Relaxed structures from a DFT study of interstitial H near the interface of amorphous HfO2 on amorphous SiO2

They can include metastable forms and reference structures, such as a clean host or a free molecule. Learned potentials proposed many of the starting structures, and made any amorphous part.

A periodic cell (HHf40O150Si35, charge -1), relaxed in r2SCAN:
226
Lattice="11 0 0 0 11 0 0 0 24.3671" pbc="T T T"
O 7.094 3.817 0.037
Si 1.806 7.774 0.084
Hf 3.234 10.727 0.072
Si 7.961 2.442 0.17
Hf 8.04 7.475 0.154
O 1.267 3.362 0.536
O 6.923 1.369 0.872
Hf 4.332 7.576 0.898
O 0.754 8.671 0.972
O 9.279 2.838 1.075
O 6.258 8.13 1.142
Hf 10.708 4.457 1.203
O 1.661 0.258 1.259
O 9.099 8.908 1.313
Hf 10.753 10.531 1.291
Hf 7.208 10.155 1.422
O 8.925 0.284 1.848
O 4.015 0.882 1.849
O 8.616 6.311 1.852
O 3.414 9.239 1.904
Hf 2.314 2.096 1.986
O 0.712 5.867 2.217
O 4.155 3.383 2.502
O 3.683 6.701 2.596
Hf 5.637 1.963 2.662
O 0.098 1.396 2.823
Hf 1.805 7.663 2.791
O 5.854 10.8 2.92
O 7.36 3.056 2.965
Hf 9.18 1.909 3.085
O 9.814 4.165 3.191
Hf 9.235 8.123 3.215
O 7.506 9.076 3.195
O 0.041 9.427 3.17
O 1.469 3.463 3.323
Hf 7.897 5.016 3.33
Hf 3.728 10.464 3.464
Hf 4.027 5.054 3.716
O 5.988 5.451 3.741
O 2.526 1.023 3.87
H 0.141 9.914 4.008
O 10.836 7.127 4.245
O 8.144 0.571 4.296
Hf 0.42 5.08 4.281
O 2.727 8.774 4.376
O 8.269 6.691 4.484
O 5.318 1.703 4.6
O 2.22 5.955 4.569
Hf 6.697 10 4.8
Hf 1.09 2 4.887
O 9.978 2.28 5.134
O 9.149 9.097 5.21
O 4.706 10.147 5.181
O 3.823 3.836 5.341
O 6.102 8.112 5.423
O 0.257 0.085 5.516
O 7.687 4.406 5.494
O 4.46 6.228 5.624
O 1.221 3.862 5.774
Hf 6.525 6.186 5.801
Hf 9.161 0.324 6.008
O 10.188 5.331 5.974
Hf 4.058 8.334 6.036
Hf 9.766 7.343 6.086
Hf 4.412 2.149 6.297
O 2.363 1.603 6.561
Hf 9.178 3.604 6.574
Hf 2.709 5.138 6.561
O 7.277 10.634 6.651
O 8.361 1.829 7.105
O 8.072 6.815 7.112
O 0.413 8.059 7.066
Hf 0.822 10.085 7.12
O 2.755 9.688 7.299
O 3.091 7.017 7.406
O 4.863 0.52 7.502
O 5.877 2.852 7.553
O 9.805 10.304 7.686
O 5.044 8.698 7.84
O 3.379 3.66 7.932
O 10.992 3.045 7.989
O 1.213 5.503 8.021
O 5.844 5.743 8.028
Hf 6.754 0.954 8.171
Hf 1.816 2.218 8.453
O 8.808 4.223 8.483
O 0.867 0.433 8.614
Hf 1.622 7.42 8.735
Hf 4.005 10.295 8.893
Hf 7.805 6.013 8.953
Hf 5.101 3.974 9.194
Hf 10.823 4.617 9.251
O 9.775 6.45 9.345
Hf 4.887 7.346 9.293
O 3.3 1.232 9.466
O 6.08 10.406 9.546
O 8.419 1.079 9.593
O 3.161 8.45 9.631
O 0.395 8.928 9.575
Hf 10.091 10.755 9.666
O 6.914 7.56 9.807
O 3.816 5.742 9.884
O 5.953 2.164 10.008
O 6.861 4.586 10.161
O 1.388 3.519 10.257
Hf 7.978 2.876 10.517
O 1.091 6.276 10.495
O 9.044 9.234 10.62
O 9.838 3.659 10.888
Hf 10.423 7.668 10.918
O 3.987 3.601 10.975
Hf 7.04 9.332 10.954
O 10.833 0.877 11.07
O 3.873 10.547 11.235
Hf 4.198 1.629 11.335
O 5.11 8.299 11.27
Hf 2.599 5.042 11.403
Hf 0.282 2.572 11.862
O 9.036 6.623 11.991
O 7.332 10.869 12.124
Si 4.178 9.279 12.182
O 2.378 1.854 12.309
O 7.839 2.416 12.386
O 0.373 7.991 12.589
O 5.42 1.538 12.87
O 1.014 4.331 12.938
Si 6.988 1.171 13.001
O 3.487 5.872 12.973
O 7.281 8.206 12.977
O 2.954 8.662 13.039
Si 8.434 7.093 13.387
O 5.221 9.738 13.377
O 0.334 1.869 13.747
Si 1.87 1.413 13.817
O 2.029 10.847 14.014
Si 0.086 7.66 14.132
Si 6.165 8.668 14.124
O 9.639 4.179 14.282
O 7.749 5.938 14.282
Si 4.322 6.037 14.338
O 9.489 7.879 14.348
Si 0.242 4.583 14.384
O 5.351 7.309 14.373
Si 2.361 9.34 14.401
O 7.449 0.907 14.532
O 5.095 4.625 14.592
O 0.427 6.166 14.601
O 2.81 2.181 14.865
O 1.03 8.648 14.984
Si 8.442 4.795 15.21
O 7.04 9.378 15.286
O 3.455 9.31 15.593
O 3.465 6.3 15.71
Si 7.645 10.857 15.72
O 0.729 3.897 15.764
O 7.241 3.851 15.796
Si 5.616 3.942 15.973
O 4.949 2.489 16.271
O 9.178 10.914 16.269
Si 3.4 2.026 16.36
O 9.222 5.433 16.478
O 0.286 1.458 16.826
O 3.106 0.537 16.885
O 6.76 0.303 16.986
Si 0.886 2.971 17.074
Si 3.364 9.967 17.071
O 5.062 4.864 17.208
Si 4.196 6.248 17.167
O 2.488 2.942 17.342
O 5.314 7.4 17.398
Si 10 0.671 17.457
O 4.736 9.878 17.847
Si 8.954 5.743 18.04
O 2.324 9.115 17.971
O 7.612 6.571 18.15
O 9.144 1.832 18.235
Si 6.182 10.415 18.185
O 3.088 6.535 18.31
O 0.145 3.515 18.415
Si 6.453 7.57 18.541
O 7.052 9.078 18.482
O 10.389 10.6 18.608
O 10.171 6.583 18.663
O 8.705 4.36 18.83
Si 2.594 7.918 19.047
Si 9.7 3.121 19.064
O 6.083 0.335 19.477
O 1.258 7.59 19.832
O 5.928 7.191 20.027
Si 10.708 7.265 20.025
O 3.674 8.435 20.142
Si 9.989 10.273 20.159
O 9.955 8.665 20.334
O 8.503 10.821 20.492
Si 7.093 0.571 20.693
O 9.753 2.866 20.673
O 7.276 2.16 20.788
O 0.054 0.008 21.124
Si 4.742 7.63 21.052
O 10.546 6.211 21.247
Si 8.44 2.889 21.635
O 3.976 6.344 21.659
O 6.341 0.046 22.007
O 7.934 4.382 21.963
O 5.412 8.567 22.201
O 5.327 4.3 22.526
Si 0.675 0.47 22.555
O 0.977 2.107 22.552
O 2.691 4.194 22.737
Si 3.992 5.186 22.803
Si 10.621 6.475 22.849
O 2.116 10.796 22.805
Si 6.122 9.8 22.979
O 8.55 2.08 23.052
Si 6.792 4.717 23.072
O 1.114 7.027 23.188
O 9.518 7.548 23.242
Si 2.041 2.903 23.472
O 6.898 6.249 23.473
O 7.513 9.424 23.728
O 10.662 0.074 23.757
O 10.363 5.161 23.792
O 3.104 8.637 23.853
O 3.12 1.938 24.198
O 4.132 5.894 24.238
O 5.248 10.319 24.251

A periodic cell (HHf40O150Si35, charge +1), relaxed in r2SCAN:
226
Lattice="11 0 0 0 11 0 0 0 24.3671" pbc="T T T"
O 7.039 3.681 0.09
Si 8.001 2.369 0.192
Hf 8.048 7.34 0.184
Hf 3.349 10.754 0.218
O 1.218 3.271 0.561
O 0.908 8.698 0.758
O 7.028 1.254 0.932
Hf 4.368 7.583 0.885
O 9.309 2.79 1.105
Hf 10.593 4.589 1.15
O 6.273 8.018 1.236
O 1.683 0.287 1.293
O 9.089 8.716 1.413
Hf 10.847 10.455 1.449
O 8.732 5.826 1.543
Hf 7.263 10.084 1.467
O 4.034 0.896 1.85
O 3.496 9.288 1.864
O 9.003 0.145 1.994
Hf 2.314 2.135 2.024
O 0.653 5.864 2.264
O 4.169 3.383 2.504
O 3.457 6.714 2.457
Hf 5.67 1.956 2.697
O 0.137 1.336 2.94
O 5.848 10.788 2.935
O 7.381 3.014 2.998
Hf 9.217 1.863 3.124
Hf 1.631 7.668 3.142
O 0.192 9.271 3.151
O 9.83 4.079 3.277
Hf 7.921 4.962 3.266
O 7.524 9.106 3.285
O 1.519 3.449 3.381
Hf 9.32 8.282 3.404
Hf 3.748 10.464 3.482
Hf 4.02 5.102 3.669
O 5.997 5.489 3.662
O 2.561 1.019 3.888
Hf 0.395 5.028 4.299
O 8.141 0.579 4.355
O 8.369 6.671 4.369
O 10.927 7.125 4.358
O 2.744 8.762 4.427
O 5.329 1.689 4.62
O 2.203 5.994 4.552
H 0.353 10.319 4.675
Hf 6.662 10.053 4.841
Hf 1.138 2.017 4.919
O 10.042 2.187 5.246
O 4.679 10.159 5.216
O 3.836 3.864 5.29
O 9.233 9.103 5.311
O 6.135 8.134 5.447
O 7.691 4.416 5.473
O 0.343 10.894 5.488
O 4.474 6.255 5.573
Hf 6.539 6.183 5.749
O 1.245 3.883 5.785
O 10.192 5.305 6.008
Hf 9.125 0.313 6.088
Hf 4.112 8.347 6.11
Hf 9.807 7.284 6.191
Hf 4.407 2.184 6.318
O 2.353 1.624 6.58
Hf 9.154 3.588 6.608
Hf 2.736 5.146 6.561
O 7.265 10.648 6.69
O 8.324 1.839 7.139
O 8.054 6.81 7.076
O 0.458 7.988 7.107
O 2.761 9.711 7.345
Hf 0.818 9.987 7.331
O 3.124 7.014 7.409
O 4.856 0.556 7.522
O 5.873 2.892 7.555
O 9.799 10.354 7.739
O 3.399 3.668 7.906
O 5.067 8.727 7.878
O 10.971 3.059 7.989
O 1.261 5.468 8.034
O 5.845 5.772 8.031
Hf 6.722 1.011 8.227
Hf 1.81 2.252 8.492
O 8.788 4.246 8.49
O 0.842 0.486 8.671
Hf 1.693 7.36 8.799
Hf 4.025 10.327 8.949
Hf 7.801 6.047 8.955
Hf 5.096 4.013 9.205
Hf 10.816 4.632 9.254
O 9.8 6.497 9.252
Hf 4.911 7.365 9.334
O 3.3 1.26 9.484
O 0.449 8.949 9.482
O 8.422 1.162 9.632
O 6.085 10.452 9.579
O 3.189 8.469 9.652
Hf 10.038 10.875 9.731
O 6.942 7.611 9.799
O 3.776 5.782 9.875
O 5.959 2.212 10.008
O 6.844 4.651 10.182
O 1.374 3.522 10.262
O 1.07 6.268 10.508
Hf 7.954 2.947 10.578
O 9.065 9.294 10.609
O 9.829 3.706 10.899
Hf 10.42 7.715 10.869
O 3.988 3.636 10.978
Hf 7.052 9.362 10.994
O 10.836 0.899 11.152
O 3.883 10.571 11.245
O 5.126 8.326 11.276
Hf 4.171 1.661 11.375
Hf 2.595 5.055 11.448
Hf 0.265 2.62 11.91
O 9.004 6.67 11.882
O 7.364 10.914 12.132
Si 4.186 9.3 12.199
O 2.366 1.895 12.328
O 7.826 2.462 12.435
O 0.355 7.991 12.546
O 5.42 1.551 12.874
Si 6.99 1.195 13.036
O 1.055 4.352 12.955
O 3.501 5.91 12.975
O 7.281 8.226 12.964
O 2.95 8.684 13.032
Si 8.42 7.076 13.314
O 5.24 9.752 13.382
Si 1.865 1.44 13.843
O 0.332 1.908 13.78
O 2.034 10.873 13.995
O 7.735 5.88 14.148
Si 0.078 7.664 14.099
Si 6.181 8.68 14.14
O 9.673 4.188 14.24
O 9.474 7.829 14.294
Si 0.266 4.604 14.408
Si 4.335 6.051 14.351
O 5.373 7.318 14.382
Si 2.341 9.363 14.392
O 7.434 0.916 14.563
O 5.081 4.625 14.579
O 0.462 6.189 14.59
O 2.809 2.204 14.884
O 0.989 8.687 14.941
Si 8.427 4.778 15.129
O 7.057 9.387 15.298
O 3.426 9.314 15.587
O 7.24 3.827 15.725
O 3.481 6.313 15.722
O 0.725 3.93 15.8
Si 7.652 10.866 15.753
Si 5.621 3.933 15.952
O 4.956 2.483 16.268
O 9.191 10.927 16.283
Si 3.404 2.034 16.378
O 9.161 5.462 16.396
O 0.293 1.479 16.838
O 3.102 0.542 16.89
O 6.784 0.3 17.035
Si 0.896 2.989 17.103
Si 3.358 9.971 17.066
O 5.093 4.861 17.193
Si 4.221 6.244 17.175
O 2.499 2.955 17.361
O 5.341 7.392 17.411
Si 10.01 0.691 17.468
O 4.74 9.864 17.817
Si 8.957 5.747 17.967
O 2.339 9.118 17.987
O 7.657 6.615 18.183
Si 6.163 10.414 18.214
O 9.145 1.839 18.254
O 3.116 6.531 18.325
O 0.156 3.515 18.453
O 10.235 6.553 18.52
Si 6.461 7.564 18.57
O 7.027 9.085 18.553
O 10.412 10.627 18.629
O 8.709 4.375 18.776
Si 2.607 7.911 19.049
Si 9.691 3.14 19.066
O 6.005 0.328 19.512
O 1.243 7.605 19.798
Si 10.696 7.237 19.9
O 5.914 7.137 20.04
Si 9.915 10.214 20.121
O 3.66 8.4 20.198
O 9.881 8.604 20.225
O 8.447 10.796 20.445
Si 7.046 0.544 20.704
O 9.696 2.905 20.686
O 7.225 2.129 20.845
O 10.497 6.178 21.12
Si 4.739 7.561 21.072
O 10.921 10.858 21.226
Si 8.392 2.887 21.654
O 3.955 6.28 21.685
O 7.843 4.355 22.045
O 6.363 10.97 22.043
O 5.43 8.485 22.242
O 0.999 1.839 22.624
Si 0.424 0.305 22.682
O 5.216 4.224 22.663
Si 10.642 6.564 22.684
O 1.002 7.5 22.747
O 2.599 4.108 22.756
Si 3.886 5.141 22.851
Si 6.166 9.715 23.002
O 1.714 10.251 23.048
O 8.588 2.067 23.063
Si 6.695 4.631 23.168
O 9.398 7.434 23.16
Si 1.981 2.804 23.501
O 6.761 6.157 23.618
O 10.732 5.298 23.706
Si 1.597 8.653 23.666
O 7.529 9.327 23.796
O 10.45 0.008 23.912
O 3.209 8.6 23.863
O 3.119 1.817 24.119
O 3.927 5.91 24.267
O 5.297 10.249 24.29

A periodic cell (HHf40O150Si35, charge +1), relaxed in r2SCAN:
226
Lattice="11 0 0 0 11 0 0 0 24.3671" pbc="T T T"
O 7.029 3.735 0.077
Si 7.955 2.398 0.181
Hf 8.058 7.37 0.171
Hf 3.328 10.771 0.207
O 1.205 3.253 0.542
O 0.838 8.725 0.762
O 6.957 1.295 0.906
Hf 4.374 7.609 0.872
O 9.271 2.814 1.084
Hf 10.597 4.578 1.143
O 1.645 0.27 1.232
O 6.281 8.026 1.226
O 9.124 8.765 1.408
Hf 10.761 10.512 1.36
Hf 7.22 10.11 1.461
O 8.726 5.914 1.579
O 8.932 0.189 1.948
O 3.98 0.89 1.861
O 3.462 9.265 1.889
Hf 2.223 2.09 2.046
O 0.694 5.831 2.239
O 3.482 6.7 2.446
O 4.136 3.381 2.51
Hf 5.634 1.965 2.685
O 0.097 1.318 2.809
O 5.831 10.802 2.923
O 7.354 3.02 2.987
Hf 9.203 1.893 3.112
Hf 1.713 7.595 3.141
O 9.813 4.11 3.229
O 0.212 9.363 3.175
Hf 7.899 4.969 3.261
O 7.499 9.107 3.273
O 1.456 3.398 3.397
Hf 9.25 8.223 3.377
Hf 3.732 10.459 3.49
Hf 4.035 5.082 3.676
O 5.988 5.503 3.659
O 2.491 0.973 3.886
H 0.321 9.891 3.995
O 8.161 0.579 4.349
Hf 0.399 4.994 4.292
O 10.929 7.125 4.295
O 8.338 6.673 4.373
O 2.719 8.754 4.441
O 2.208 5.986 4.52
O 5.307 1.681 4.612
Hf 6.666 10.072 4.85
Hf 1.127 1.971 4.999
O 10.021 2.277 5.162
O 9.269 9.09 5.248
O 4.68 10.155 5.209
O 3.865 3.875 5.302
O 7.678 4.427 5.459
O 6.149 8.147 5.458
O 0.296 0.067 5.591
O 4.469 6.275 5.58
O 1.276 3.891 5.793
Hf 6.538 6.199 5.777
O 10.197 5.315 5.975
Hf 9.191 0.328 6.062
Hf 4.116 8.355 6.131
Hf 9.834 7.302 6.173
Hf 4.443 2.199 6.34
O 2.407 1.639 6.601
Hf 9.142 3.606 6.591
Hf 2.752 5.148 6.585
O 7.298 10.64 6.683
O 8.374 1.834 7.127
O 8.087 6.823 7.074
O 0.463 8.033 7.09
Hf 0.83 10.067 7.227
O 2.776 9.713 7.335
O 3.134 7.02 7.432
O 4.884 0.554 7.517
O 5.915 2.887 7.571
O 9.801 10.309 7.733
O 3.423 3.685 7.917
O 5.08 8.732 7.88
O 10.998 3.064 7.967
O 1.252 5.501 8.019
O 5.869 5.778 8.011
Hf 6.764 0.983 8.219
Hf 1.822 2.249 8.51
O 8.809 4.258 8.47
O 0.865 0.48 8.658
Hf 1.665 7.409 8.786
Hf 4.03 10.331 8.941
Hf 7.816 6.053 8.956
Hf 5.12 4.005 9.228
Hf 10.828 4.633 9.239
O 9.811 6.494 9.264
Hf 4.908 7.366 9.337
O 3.323 1.265 9.481
O 0.428 8.947 9.547
O 8.435 1.13 9.624
O 3.187 8.474 9.649
O 6.096 10.445 9.576
Hf 10.079 10.812 9.716
O 6.939 7.604 9.802
O 3.826 5.765 9.897
O 5.969 2.203 10.024
O 6.873 4.636 10.169
O 1.387 3.526 10.254
O 1.092 6.272 10.495
Hf 7.972 2.915 10.572
O 9.062 9.274 10.639
O 9.839 3.699 10.882
Hf 10.42 7.691 10.895
O 3.992 3.627 10.99
Hf 7.055 9.358 10.997
O 10.84 0.904 11.118
O 3.887 10.57 11.242
O 5.123 8.322 11.277
Hf 4.184 1.655 11.382
Hf 2.603 5.06 11.448
Hf 0.27 2.613 11.896
O 8.986 6.648 11.892
O 7.35 10.905 12.145
Si 4.18 9.296 12.195
O 2.367 1.884 12.324
O 7.841 2.448 12.433
O 0.363 7.936 12.57
O 5.424 1.56 12.888
Si 6.992 1.194 13.042
O 1.045 4.352 12.954
O 3.495 5.906 12.988
O 7.273 8.219 12.973
O 2.936 8.684 13.019
Si 8.406 7.062 13.322
O 5.226 9.746 13.386
Si 1.855 1.431 13.836
O 0.325 1.909 13.769
O 2 10.861 13.991
Si 0.071 7.634 14.123
Si 6.17 8.677 14.143
O 7.717 5.869 14.157
O 9.662 4.181 14.25
O 9.466 7.807 14.304
Si 0.259 4.585 14.412
Si 4.329 6.048 14.364
O 5.365 7.316 14.393
Si 2.322 9.353 14.38
O 7.429 0.921 14.571
O 5.076 4.62 14.591
O 0.457 6.165 14.63
O 2.804 2.184 14.881
O 0.98 8.671 14.949
Si 8.416 4.773 15.137
O 7.045 9.389 15.3
O 3.413 9.309 15.569
O 7.235 3.818 15.738
O 3.482 6.306 15.74
O 0.715 3.9 15.801
Si 7.651 10.863 15.751
Si 5.616 3.921 15.959
O 4.955 2.467 16.262
O 9.197 10.916 16.26
Si 3.404 2.02 16.373
O 9.142 5.471 16.402
O 0.302 1.453 16.842
O 3.107 0.531 16.895
Si 3.36 9.959 17.048
O 6.807 0.297 17.05
Si 0.898 2.965 17.105
O 5.081 4.838 17.207
Si 4.223 6.229 17.191
O 2.502 2.942 17.358
O 5.358 7.361 17.427
Si 10.007 0.673 17.454
O 4.758 9.836 17.769
Si 8.963 5.736 17.978
O 2.344 9.115 17.98
O 9.147 1.821 18.243
O 7.672 6.603 18.242
Si 6.164 10.397 18.206
O 3.12 6.53 18.342
O 0.163 3.486 18.461
O 10.25 6.537 18.522
Si 6.467 7.553 18.591
O 7.031 9.073 18.558
O 10.383 10.596 18.612
O 8.719 4.356 18.772
Si 2.606 7.916 19.05
Si 9.694 3.117 19.062
O 5.975 0.296 19.513
O 1.24 7.621 19.802
Si 10.696 7.236 19.898
O 5.91 7.148 20.065
Si 9.889 10.202 20.106
O 3.658 8.422 20.194
O 9.866 8.593 20.225
O 8.422 10.782 20.45
Si 7.019 0.535 20.699
O 9.681 2.879 20.683
O 7.201 2.122 20.819
O 10.5 6.18 21.123
Si 4.723 7.577 21.077
O 10.909 10.867 21.188
Si 8.364 2.882 21.635
O 3.924 6.302 21.68
O 7.83 4.359 22.01
O 6.332 10.98 22.047
O 5.402 8.492 22.264
Si 0.42 0.326 22.634
O 1.008 1.852 22.584
O 5.216 4.261 22.641
Si 10.637 6.571 22.685
O 2.6 4.122 22.766
Si 3.88 5.162 22.845
O 1.01 7.483 22.77
Si 6.151 9.724 23.008
O 1.673 10.249 23.031
O 8.532 2.073 23.053
Si 6.698 4.665 23.138
O 9.414 7.476 23.154
Si 1.988 2.8 23.484
O 6.792 6.194 23.574
O 10.692 5.302 23.704
Si 1.559 8.664 23.683
O 7.525 9.353 23.793
O 10.413 0.074 23.854
O 3.172 8.624 23.885
O 3.124 1.795 24.069
O 3.942 5.938 24.258
O 5.285 10.232 24.314

A periodic cell (HHf40O150Si35, charge +1), relaxed in r2SCAN:
226
Lattice="11 0 0 0 11 0 0 0 24.3671" pbc="T T T"
O 7.175 3.834 0.116
Si 8.029 2.444 0.187
Hf 8.048 7.469 0.174
Hf 3.369 10.756 0.171
O 1.444 3.166 0.476
O 0.921 8.708 0.848
O 6.988 1.367 0.891
Hf 4.383 7.588 0.878
O 9.377 2.808 1.071
O 1.677 0.333 1.179
Hf 10.911 4.365 1.177
O 6.252 8.117 1.169
O 9.153 8.912 1.328
Hf 7.236 10.184 1.42
Hf 10.771 10.557 1.385
O 4.015 0.916 1.833
O 8.943 0.268 1.935
O 8.571 6.388 1.906
O 3.524 9.285 1.879
Hf 2.292 2.072 2.103
O 0.743 5.852 2.203
O 4.126 3.388 2.518
O 3.468 6.715 2.451
Hf 5.66 1.998 2.695
O 0.113 1.309 2.845
O 5.867 10.841 2.919
O 7.38 3.059 2.98
Hf 9.194 1.927 3.12
O 9.812 4.187 3.145
Hf 1.678 7.631 3.098
Hf 9.194 8.108 3.224
O 7.498 9.095 3.192
O 0.157 9.359 3.162
O 1.382 3.449 3.284
Hf 7.887 5.034 3.33
Hf 3.77 10.468 3.477
Hf 4.016 5.109 3.685
O 5.964 5.506 3.667
O 2.519 0.997 3.904
H 0.203 9.848 4.008
O 10.884 7.134 4.241
O 8.148 0.597 4.331
Hf 0.372 5.037 4.287
O 2.713 8.784 4.407
O 2.179 6.011 4.526
O 8.286 6.693 4.504
O 5.29 1.72 4.604
Hf 6.716 10.015 4.821
Hf 1.089 1.968 4.974
O 9.998 2.311 5.136
O 9.177 9.092 5.193
O 4.722 10.142 5.18
O 3.818 3.875 5.288
O 7.658 4.425 5.479
O 6.132 8.123 5.457
O 0.265 0.084 5.578
O 4.446 6.266 5.585
O 1.248 3.884 5.738
Hf 6.522 6.192 5.839
Hf 9.164 0.329 6.048
O 10.17 5.336 5.959
Hf 9.752 7.35 6.125
Hf 4.098 8.359 6.11
Hf 4.411 2.203 6.33
O 2.368 1.641 6.586
Hf 9.145 3.618 6.603
Hf 2.719 5.153 6.572
O 7.281 10.639 6.666
O 8.358 1.84 7.11
O 8.07 6.837 7.128
O 0.422 8.043 7.057
Hf 0.81 10.068 7.202
O 2.759 9.716 7.309
O 3.099 7.025 7.411
O 4.857 0.55 7.498
O 5.887 2.885 7.559
O 9.781 10.298 7.711
O 10.983 3.074 7.949
O 3.396 3.683 7.905
O 5.056 8.72 7.866
O 1.222 5.498 8.004
O 5.854 5.771 8.016
Hf 6.74 0.979 8.196
Hf 1.801 2.239 8.501
O 8.793 4.252 8.483
O 0.839 0.473 8.641
Hf 1.627 7.41 8.756
Hf 4.009 10.325 8.925
Hf 7.807 6.049 8.992
Hf 5.099 3.999 9.222
Hf 10.816 4.63 9.248
O 9.795 6.478 9.303
Hf 4.881 7.363 9.334
O 3.302 1.256 9.47
O 0.401 8.943 9.537
O 8.412 1.116 9.603
O 3.157 8.469 9.629
O 6.07 10.438 9.559
Hf 10.056 10.796 9.697
O 6.909 7.597 9.811
O 3.814 5.754 9.889
O 5.949 2.192 10.011
O 1.371 3.517 10.246
O 6.851 4.621 10.174
O 1.085 6.271 10.484
Hf 7.96 2.902 10.554
O 9.041 9.261 10.633
O 9.828 3.68 10.879
Hf 10.415 7.69 10.907
O 3.972 3.617 10.982
Hf 7.033 9.356 10.987
O 10.818 0.89 11.1
O 3.864 10.564 11.239
O 5.096 8.32 11.272
Hf 4.175 1.646 11.372
Hf 2.587 5.054 11.441
Hf 0.261 2.591 11.889
O 8.99 6.643 11.913
O 7.334 10.908 12.123
Si 4.164 9.296 12.197
O 2.356 1.868 12.319
O 7.829 2.447 12.417
O 0.368 7.943 12.575
O 5.413 1.557 12.881
O 1.025 4.341 12.941
Si 6.982 1.192 13.027
O 3.478 5.895 12.984
O 7.267 8.217 12.966
O 2.936 8.677 13.039
Si 8.407 7.073 13.337
O 5.222 9.748 13.377
Si 1.851 1.419 13.834
O 0.317 1.887 13.761
O 2.005 10.852 14.007
Si 0.073 7.636 14.126
Si 6.16 8.673 14.132
O 9.644 4.182 14.249
O 7.72 5.894 14.196
O 9.469 7.829 14.308
Si 0.243 4.579 14.399
Si 4.316 6.045 14.357
O 5.349 7.315 14.376
Si 2.33 9.346 14.403
O 7.442 0.911 14.548
O 5.071 4.623 14.59
O 0.444 6.159 14.621
O 2.798 2.179 14.875
O 0.988 8.658 14.965
Si 8.417 4.779 15.157
O 7.038 9.379 15.289
O 3.419 9.304 15.596
O 7.229 3.828 15.75
O 3.472 6.309 15.734
Si 7.64 10.856 15.735
O 0.707 3.878 15.777
Si 5.608 3.931 15.963
O 4.943 2.478 16.266
O 9.174 10.902 16.277
Si 3.395 2.02 16.37
O 9.167 5.447 16.426
O 0.287 1.435 16.847
O 3.105 0.53 16.895
O 6.756 0.304 17
Si 0.881 2.954 17.088
Si 3.351 9.96 17.075
O 5.075 4.852 17.208
Si 4.216 6.241 17.185
O 2.483 2.936 17.352
O 5.35 7.379 17.411
Si 10 0.646 17.468
O 4.732 9.848 17.834
Si 8.954 5.716 18
O 2.327 9.114 18.001
O 7.668 6.607 18.207
Si 6.161 10.416 18.19
O 9.145 1.791 18.269
O 3.116 6.537 18.34
O 0.138 3.495 18.43
O 7.044 9.094 18.514
O 10.233 6.488 18.599
Si 6.475 7.575 18.56
O 10.379 10.554 18.613
O 8.682 4.329 18.778
Si 9.687 3.108 19.059
Si 2.596 7.911 19.066
O 6.024 0.345 19.48
O 1.238 7.601 19.83
O 5.934 7.187 20.043
Si 10.7 7.196 19.965
Si 9.898 10.167 20.116
O 3.649 8.407 20.211
O 9.863 8.557 20.27
O 8.442 10.773 20.458
Si 7.055 0.564 20.678
O 9.727 2.893 20.681
O 7.255 2.149 20.808
Si 4.75 7.588 21.071
O 10.553 6.141 21.201
O 10.929 10.829 21.188
Si 8.411 2.908 21.634
O 4.007 6.283 21.68
O 6.338 0.018 22.01
O 7.897 4.393 22.008
O 5.418 8.528 22.243
Si 0.443 0.279 22.635
O 1.056 1.798 22.559
O 2.705 4.065 22.695
O 5.31 4.253 22.679
Si 3.957 5.138 22.838
Si 10.702 6.476 22.777
O 1.079 7.376 22.886
Si 6.167 9.767 22.974
O 1.665 10.174 23.046
O 8.569 2.102 23.052
Si 6.784 4.708 23.152
O 9.496 7.391 23.255
Si 2.155 2.694 23.368
O 6.834 6.242 23.573
Si 1.593 8.616 23.741
O 7.555 9.395 23.738
O 3.305 1.65 23.796
O 10.744 5.19 23.791
O 10.432 0.068 23.858
O 3.217 8.605 23.889
O 3.962 5.903 24.258
O 5.336 10.306 24.284
